Relaxed structures: amorphous Si81Ca19 oxide

A learned potential made each cell by melting and quenching, and DFT then relaxed it at 0 K.

A cell of the glass, with its volume free (Ca7O65Si29), relaxed in r2SCAN+rVV10:
101
Lattice="11.5979 0 0 0 11.5979 0 0 0 11.5979" pbc="T T T"
O 5.222 8.773 0.04
Si 5.481 10.345 0.011
O 4.199 4.042 0.117
Si 8.132 3.566 0.21
O 4.077 11.121 0.173
O 9.234 4.719 0.487
O 5.312 6.269 0.499
O 8.875 7.239 0.493
Si 0.608 10.721 0.998
O 6.583 10.778 1.12
O 0.779 0.765 1.193
Si 4.907 7.653 1.162
O 3.823 1.824 1.3
O 10.709 10.125 1.27
O 7.721 2.756 1.513
Si 9.456 6.1 1.474
Si 4.04 3.396 1.591
O 3.318 7.744 1.607
O 1.792 9.902 1.706
O 10.956 6.238 1.948
O 5.394 3.54 2.447
O 2.829 4.133 2.373
Ca 1.433 6.296 2.364
O 5.818 7.941 2.466
O 8.697 11.384 2.496
Si 7.093 11.293 2.593
Si 2.679 8.937 2.66
Si 9.945 10.337 2.742
Si 6.719 2.689 2.777
O 8.526 5.736 2.858
O 6.452 1.121 3.019
O 9.401 8.973 3.27
O 4.02 9.638 3.267
O 11.115 11.157 3.546
Si 5.494 9.019 3.65
O 1.77 8.155 3.687
O 6.573 10.215 3.669
O 10.038 3.824 3.768
O 0.994 3.089 3.884
O 7.439 3.443 4.002
Si 2.339 4.009 3.974
Si 8.619 4.546 3.99
O 1.965 5.496 4.4
Si 11.2 3.195 4.702
Ca 9.267 7.488 4.747
O 3.54 3.29 4.782
O 5.629 8.223 5.037
Si 11.098 0.141 5.055
O 10.73 1.706 5.118
O 8.556 5.302 5.425
Ca 1.559 7.322 5.85
O 0.902 11.47 5.835
O 9.983 10.885 5.853
O 11.333 4.197 5.972
O 3.578 1.047 6.1
O 10.836 8.299 6.117
O 4.491 10.189 6.19
Si 3.406 2.648 6.294
Si 4.97 8.656 6.482
O 1.866 2.968 6.708
O 6.161 5.314 6.732
Si 7.711 5.624 6.839
O 3.733 7.708 6.815
O 8.104 7.229 6.879
Si 10.31 9.627 6.858
Si 3.871 11.386 7.045
Si 0.873 4.179 7.164
O 4.392 3.283 7.357
O 1.64 5.557 7.367
Si 0.994 11.26 7.459
Ca 4.027 5.604 7.567
O 6.173 8.779 7.593
O 8.862 9.53 7.602
O 2.522 10.855 7.789
O 11.509 10.123 7.876
Si 7.723 8.426 7.952
O 4.938 0.257 8.159
O 0.668 1.031 8.228
O 8.264 4.905 8.174
Ca 6.33 3.605 8.356
O 0.073 3.616 8.485
O 9.748 1.699 8.569
Si 11.277 2.111 8.895
O 7.195 1.309 8.967
Si 5.857 0.512 9.416
O 5.109 5.27 9.528
O 7.944 8.049 9.493
Si 8.698 1.238 9.733
Ca 8.522 6.038 10.115
O 6.155 10.709 10.179
O 5.092 1.52 10.476
O 11.507 1.943 10.506
O 8.938 11.475 10.463
O 2.452 1.381 10.702
O 8.638 2.582 10.674
O 0.773 10.881 10.945
O 6.854 4.382 11.148
Si 5.319 5.023 11.067
Si 0.962 0.926 11.155
Ca 8.794 9.418 11.2
Si 3.843 1.101 11.456

A cell of the glass, with its volume free (Ca7O65Si29), relaxed in r2SCAN+rVV10:
101
Lattice="11.1004 0 0 0 11.1004 0 0 0 11.1004" pbc="T T T"
O 0.218 5.381 0.025
O 0.424 1.405 0.067
O 5.927 8.104 0.097
O 2.273 3.579 0.281
O 8.983 1.513 0.611
O 6.865 3.869 0.636
O 2.622 6.15 0.689
Si 1.552 4.91 0.81
Ca 6.859 6.264 0.819
O 2.734 8.749 0.846
O 10.643 7.826 0.96
Si 0.795 1.125 1.592
O 0.797 10.579 1.718
O 8.84 6.151 1.852
Ca 5.009 8.839 1.958
Si 1.957 9.527 2.027
O 2.234 1.559 2.244
Si 9.183 1.646 2.198
O 6.07 1.919 2.229
Si 6.826 3.344 2.173
Si 9.595 7.505 2.189
O 8.591 8.84 2.26
O 1.137 4.663 2.359
O 5.171 6.688 2.372
O 10.76 1.814 2.541
O 3.278 10.33 2.613
O 8.381 3.017 2.688
O 6.349 10.526 2.928
O 8.725 0.316 3.006
O 3.687 4.4 3.072
O 1.549 8.491 3.141
O 6.23 4.475 3.198
Si 7.954 10.017 3.203
Si 2.912 0.632 3.396
Si 4.891 5.498 3.399
Si 5.95 0.962 3.547
O 10.565 7.18 3.52
Si 2.157 4.497 3.623
Ca 9.415 4.987 3.86
O 4.335 1.101 3.972
Si 0.539 8.128 4.35
O 1.616 3.247 4.5
O 2.043 5.796 4.544
O 8.127 6.576 4.495
O 1.9 0.239 4.572
O 7.802 9.342 4.631
O 4.448 6.173 4.835
O 6.651 1.448 4.861
O 10.661 9.273 4.95
Si 7.88 7.863 5.344
Si 3.002 6.786 5.55
O 1.57 7.794 5.563
Si 0.635 3.271 5.847
O 10.357 4.07 5.758
O 6.403 7.671 5.993
Si 1.405 0.492 6.11
O 0.336 1.691 6.127
Ca 4.953 2.017 6.198
O 3.845 8.223 6.206
O 8.969 8.235 6.498
Si 10.4 9.422 6.592
Si 5.315 8.479 6.823
O 0.826 10.261 6.793
O 2.77 0.997 6.88
O 4.367 4.001 6.947
O 1.605 3.816 7.033
O 5.622 10.059 7.004
O 2.843 6.144 7.075
O 9.451 10.629 7.156
Si 2.965 4.568 7.49
Ca 6.2 5.565 7.783
O 8.378 6.207 7.784
O 10.766 8.278 7.797
Ca 1.96 8.509 7.939
Ca 9.175 4.037 8.044
Si 9.195 7.573 8.195
O 4.824 1.011 8.311
O 5.581 7.78 8.302
Si 5.856 10.862 8.423
Si 3.169 0.692 8.476
O 7.369 0.251 8.582
Si 8.758 10.483 8.619
O 7.01 3.584 8.883
O 8.396 8.906 8.87
O 2.784 10.336 8.873
O 2.95 4.555 9.117
O 2.657 1.914 9.395
O 9.972 2.644 9.415
O 9.739 6.881 9.667
O 5.374 9.96 9.656
O 3.679 7.766 9.808
Si 5.22 8.349 9.804
O 9.725 11.081 9.766
O 5.835 5.527 10.046
Si 3.194 3.27 10.083
O 1.176 7.576 10.092
Si 6.143 3.95 10.188
Si 10.043 1.452 10.419
O 4.761 3.094 10.434
Si 10.894 6.913 10.731
Si 2.569 7.498 10.919
